Relaxed surfaces of SnHf3O8 (P-1)

Miller indices refer to the conventional cell with roughly a = 5.1 Å, b = 5.3 Å, c = 10.4 Å, alpha = 89.9°, beta = 89.9°, gamma = 80.6°. A slab's termination, or an adsorbate's site, needn't be the most stable one. Unless it was free, the lattice is the bulk crystal's, which may come from another functional.

A (11-2) slab (24 Hf, 64 O and 8 Sn atoms), relaxed in r2SCAN:
96
Lattice="6.9201 0 0 0.1657 12.9752 0 0 0 26.7624" pbc="T T F"
O 0.04 2.556 7.545
O 3.532 9.057 7.462
O 0.48 9.955 7.929
O 1.809 0.186 8
O 3.913 3.503 7.995
O 5.24 6.617 8.115
Hf 5.266 8.932 8.382
O 5.561 0.397 8.468
Hf 1.755 2.414 8.463
O 2.158 6.91 8.513
O 5.184 10.982 8.507
O 1.638 4.497 8.588
Sn 3.587 5.412 8.614
Hf 0.308 11.87 8.61
Hf 2.111 8.967 8.846
Hf 5.495 2.471 8.918
Sn 3.84 12.484 8.879
Hf 0.251 5.985 8.964
O 2.38 11.076 9.44
O 3.462 1.466 9.547
O 5.929 4.514 9.546
O 6.964 8.002 9.527
O 4.044 8.697 9.918
O 0.489 2.067 9.973
O 3.571 5.172 10.612
O 0.152 11.651 10.567
O 0.671 5.908 11.021
O 4.201 12.295 10.988
O 5.163 2.696 11.103
O 1.859 9.079 11.144
Hf 2.106 11.328 11.521
Hf 5.478 4.805 11.555
Hf 3.78 1.354 11.715
Sn 0.254 7.895 11.667
O 1.844 0.338 11.797
O 5.339 6.872 11.78
O 2.371 2.861 11.862
Hf 3.918 8.396 11.916
O 5.833 9.399 11.854
Sn 0.516 1.882 11.971
Hf 5.728 11.372 12.134
Hf 2.193 4.892 12.157
O 5.872 0.605 12.514
O 0.148 3.867 12.61
O 2.617 6.989 12.584
O 3.658 10.425 12.647
O 0.73 11.088 13.01
O 4.096 4.552 13.08
O 0.317 7.624 13.682
O 3.682 1.088 13.752
O 0.754 1.751 14.115
O 1.796 5.186 14.179
O 4.265 8.309 14.152
O 5.461 11.571 14.248
Hf 5.605 0.804 14.629
Hf 2.22 7.284 14.605
Hf 0.494 3.779 14.847
Sn 3.897 10.294 14.791
O 5.5 2.777 14.909
O 2.042 9.315 14.901
O 5.994 5.303 14.982
Hf 0.633 10.822 15.047
O 2.569 11.838 14.966
Sn 4.159 4.28 15.096
Hf 2.307 0.848 15.242
Hf 5.855 7.371 15.207
O 2.554 3.097 15.618
O 3.742 6.268 15.742
O 6.17 9.479 15.659
O 0.377 12.856 15.774
O 4.261 0.524 16.196
O 0.842 7.003 16.15
O 0.369 3.479 16.845
O 3.924 10.109 16.789
O 4.369 4.173 17.236
O 5.404 7.661 17.216
O 0.951 10.71 17.215
O 2.033 1.1 17.323
Hf 4.162 6.19 17.798
Hf 5.838 9.704 17.845
Hf 2.302 3.209 17.917
Sn 0.739 12.667 17.883
Sn 0.826 6.764 18.148
Hf 4.104 0.305 18.153
O 2.254 5.266 18.249
O 2.775 7.678 18.174
O 6.149 1.194 18.255
Hf 2.658 9.762 18.3
O 5.772 11.779 18.294
Hf 6.067 3.243 18.38
O 6.093 5.558 18.648
O 3.933 2.221 18.833
O 0.5 8.673 18.767
O 2.604 11.989 18.762
O 4.373 9.62 19.218
O 0.881 3.119 19.3

A (11-2) slab (24 Hf, 64 O and 8 Sn atoms), relaxed in r2SCAN:
96
Lattice="6.9201 0 0 0.1657 12.9752 0 0 0 29.217" pbc="T T F"
O 6.895 2.536 8.737
O 3.63 9.065 8.682
O 5.974 7.055 8.802
O 1.773 0.164 9.211
O 3.762 3.341 9.168
O 0.554 9.911 9.194
Hf 5.454 8.893 9.521
Hf 1.691 2.32 9.645
O 5.258 11.009 9.631
O 5.567 0.41 9.724
O 1.523 4.421 9.841
O 2.293 6.839 9.754
Hf 0.33 11.829 9.833
Sn 3.437 5.159 9.964
Hf 5.448 2.418 10.1
Hf 0.254 6.094 10.056
Hf 2.273 8.943 10.058
Sn 3.876 12.44 10.104
O 5.556 4.852 10.533
O 2.438 11.055 10.657
O 3.423 1.405 10.774
O 0.125 7.996 10.878
O 4.164 8.614 11.101
O 0.431 2.104 11.195
O 0.179 11.63 11.792
O 3.473 5.154 11.929
O 5.097 2.784 12.199
O 0.588 5.812 12.235
O 4.233 12.28 12.209
O 1.939 9.107 12.391
Hf 5.441 4.843 12.758
Hf 2.133 11.313 12.751
Hf 3.786 1.363 12.915
Sn 0.307 7.866 12.918
O 1.861 0.342 12.984
O 5.329 6.873 13.041
O 2.362 2.856 13.113
Hf 3.958 8.408 13.108
O 5.878 9.397 13.102
Sn 0.534 1.873 13.201
Hf 2.105 4.881 13.418
Hf 5.756 11.357 13.368
O 5.841 0.654 13.708
O 0.096 3.84 13.844
O 2.587 7.004 13.771
O 3.696 10.448 13.88
O 4.09 4.572 14.297
O 0.754 11.13 14.255
O 0.323 7.604 14.92
O 3.659 1.045 14.962
O 0.717 1.727 15.337
O 1.826 5.171 15.446
O 4.317 8.335 15.373
O 5.492 11.522 15.509
Hf 5.577 0.818 15.849
Hf 2.308 7.294 15.799
Sn 3.879 10.302 16.016
O 5.455 2.779 16.115
Hf 0.455 3.767 16.109
O 2.051 9.32 16.104
O 6.004 5.302 16.176
O 2.552 11.834 16.233
Sn 4.106 4.31 16.299
Hf 0.627 10.813 16.302
Hf 2.28 0.863 16.466
Hf 5.892 7.332 16.459
O 2.474 3.068 16.826
O 3.825 6.363 16.982
O 6.236 9.391 17.018
O 0.345 12.87 17.009
O 0.94 7.022 17.288
O 4.234 0.545 17.425
O 3.982 10.071 18.022
O 0.249 3.562 18.116
O 4.288 4.18 18.339
O 0.99 10.771 18.443
O 1.975 1.12 18.56
O 5.777 7.323 18.684
Hf 5.885 9.758 19.117
Sn 0.703 12.711 19.113
Hf 2.14 3.232 19.159
Hf 4.158 6.081 19.161
Sn 0.976 7.016 19.253
Hf 4.083 0.347 19.384
O 2.89 7.755 19.376
O 2.12 5.337 19.463
O 5.766 11.766 19.493
O 6.075 1.166 19.586
Hf 2.722 9.855 19.572
Hf 5.879 3.282 19.696
O 3.859 2.264 20.023
O 0.651 8.835 20.049
O 2.64 12.012 20.006
O 5.359 5.121 20.415
O 0.783 3.111 20.535
O 4.438 9.639 20.48

A (1-12) slab (24 Hf, 64 O and 8 Sn atoms), relaxed in r2SCAN:
96
Lattice="7.9075 0 0 0.4255 12.2117 0 0 0 25.9443" pbc="T T F"
O 2.842 6.315 7.524
O 6.551 0.156 7.594
O 3.785 3.396 7.771
O 8.06 9.581 7.788
O 7.059 3.059 7.876
O 3.347 9.216 7.876
O 5.938 6.27 8.125
O 1.737 0.243 8.162
Hf 7.83 1.315 8.504
Hf 4.162 7.488 8.488
Hf 5.63 4.233 8.578
Sn 2.31 4.708 8.572
Sn 1.885 10.332 8.62
O 5.886 8.784 8.719
Hf 6.472 10.781 8.702
Hf 7.619 7.661 8.781
Hf 3.42 1.549 8.872
O 1.682 2.781 9.177
O 0.692 5.806 9.224
O 4.846 11.977 9.268
O 5.007 2.494 9.732
O 3.908 5.294 9.704
O 8.115 11.415 9.719
O 1.308 8.582 9.757
O 6.539 4.451 10.429
O 2.807 10.562 10.449
O 7.557 1.612 10.548
O 3.963 7.785 10.535
O 7.046 7.344 10.721
O 2.889 1.166 10.817
O 6.02 10.396 10.966
O 1.81 4.398 11.248
Hf 8.02 5.531 11.329
Hf 4.269 11.581 11.313
Hf 1.413 2.426 11.465
Sn 5.915 2.736 11.503
Sn 5.597 8.463 11.624
Hf 2.191 8.83 11.565
Hf 3.554 5.696 11.687
Hf 7.712 11.821 11.71
O 1.807 6.85 11.852
O 5.505 0.748 12.034
O 4.461 3.909 12.233
O 0.77 10.088 12.247
O 7.602 3.389 12.536
O 3.998 9.561 12.527
O 0.818 0.666 12.587
O 5.065 6.725 12.629
O 2.36 2.548 13.315
O 7.73 5.883 13.408
O 6.606 8.607 13.357
O 3.852 11.923 13.417
O 2.964 5.364 13.711
O 7.08 11.396 13.697
O 1.92 8.524 13.91
O 5.617 2.422 14.092
Hf 8.045 9.663 14.234
Sn 1.827 0.81 14.321
Hf 3.87 3.576 14.257
Hf 5.234 0.443 14.379
Sn 1.509 6.537 14.441
Hf 6.011 6.847 14.479
Hf 7.312 3.742 14.615
Hf 3.58 9.904 14.631
O 5.614 4.875 14.696
O 1.83 11.088 14.978
O 4.536 8.106 15.127
O 0.379 1.928 15.223
O 3.462 1.487 15.409
O 7.774 7.66 15.396
O 0.885 4.822 15.515
O 5.043 10.922 15.496
O 6.116 0.691 16.187
O 3.516 3.979 16.24
O 2.418 6.778 16.213
O 7.643 10.069 16.225
O 6.733 3.467 16.721
O 3.004 9.508 16.676
O 5.742 6.492 16.767
Hf 4.005 7.724 17.072
O 1.539 0.488 17.226
Hf 7.713 1.612 17.163
Hf 1.378 10.703 17.242
Sn 5.965 11.152 17.325
Sn 5.114 4.564 17.372
Hf 1.794 5.04 17.366
Hf 7.502 7.957 17.44
Hf 3.262 1.784 17.456
O 1.486 3.003 17.82
O 5.687 9.029 17.782
O 4.077 0.057 18.069
O 0.366 6.214 18.068
O 3.64 5.876 18.173
O 7.698 11.903 18.157
O 4.583 2.958 18.42
O 0.874 9.117 18.351

A (010) slab (12 Hf, 32 O and 4 Sn atoms), relaxed in r2SCAN with the first 20 atoms held:
48
Lattice="5.1269 0 0 -0.2164 10.2154 0 0 0 25.2984" pbc="T T F"
O 3.629 1.653 10.714
O 3.601 6.756 10.708
Sn 1.929 7.866 11.024
Hf 1.944 2.786 11.111
Hf 4.885 0.236 11.537
Hf 4.77 5.367 11.537
O 3.086 4.251 11.918
O 2.991 9.299 11.963
O 1.355 1.297 12.366
O 1.189 6.543 12.468
O 0.737 3.83 12.83
O 0.57 9.076 12.933
O 4.062 1.073 13.335
O 3.966 6.122 13.38
Hf 2.282 5.006 13.762
Hf 2.167 10.137 13.762
Hf -0.019 7.586 14.187
Sn -0.003 2.507 14.275
O 3.451 3.617 14.591
O 3.423 8.72 14.584
O 0.306 8.809 7.644
O 0.353 3.656 7.653
O 3.211 1.067 7.907
O 3.137 6.18 7.935
Hf 1.616 4.915 8.538
Hf 1.533 10.068 8.56
Sn 4.379 2.425 8.819
Hf 4.323 7.545 8.767
O 2.856 3.64 9.301
O 2.832 8.779 9.299
O 0.825 1.332 9.663
O 0.8 6.449 9.675
O 0.477 3.973 10.244
O 0.434 9.028 10.278
O 1.492 1.344 15.02
O 1.448 6.4 15.054
O 1.125 3.924 15.623
O 1.101 9.041 15.636
O 4.22 1.594 16
O 4.196 6.733 15.998
Hf 2.729 2.828 16.531
Sn 2.673 7.948 16.48
Hf 0.392 0.305 16.738
Hf 0.309 5.458 16.761
O 3.915 4.193 17.364
O 3.842 9.306 17.391
O 1.572 6.717 17.645
O 1.62 1.564 17.654
